Relaxed crystal structures

AlAs (Pbca), relaxed in r2SCAN+rVV10:
{"group": "Pbca", "cell": {"a": 8.008, "b": 6.984, "c": 6.805}, "sites": [["Al", "8c", 0.1324, 0.0875, 0.1678], ["As", "8c", 0.8673, 0.9099, 0.1955]]}

Mg3Al2As4 (P-3m1), relaxed in r2SCAN+rVV10:
{"group": "P-3m1", "cell": {"a": 4.147, "c": 13.476}, "sites": [["Mg", "1a", 0, 0, 0], ["Mg", "2d", "1/3", "2/3", 0.4202], ["Al", "2d", "1/3", "2/3", 0.7991], ["As", "2d", "1/3", "2/3", 0.125], ["As", "2d", "1/3", "2/3", 0.625]]}

AlAs (P63), relaxed in r2SCAN+rVV10:
{"group": "P6_3", "cell": {"a": 14.466, "c": 6.636}, "sites": [["Al", "6c", 0.1252, 0.1761, 0.925], ["Al", "6c", 0.3665, 0.1053, 0.0912], ["Al", "6c", 0.2043, 0.4885, 0.0896], ["Al", "6c", 0.4365, 0.4106, 0.0896], ["Al", "2b", "2/3", "1/3", 0.0893], ["As", "6c", 0.1259, 0.1771, 0.5543], ["As", "6c", 0.3653, 0.1051, 0.4647], ["As", "6c", 0.2044, 0.4886, 0.461], ["As", "6c", 0.4368, 0.4108, 0.4609], ["As", "2b", "2/3", "1/3", 0.4621]]}
